Relaxed structures from a DFT study of NiF3 (R-3)

They can include metastable forms and reference structures, such as a clean host or a free molecule. Learned potentials proposed many of the starting structures, and made any amorphous part.

A crystal (NiF3, net moment 2 μB), relaxed in rev-vdW-DF2:
{"group": "R-3", "cell": {"a": 4.781, "c": 13.038}, "sites": [["F", "18f", 0.0091, 0.646, 0.7484], ["Ni", "3a", 0, 0, 0], ["Ni", "3b", 0, 0, 0.5]]}
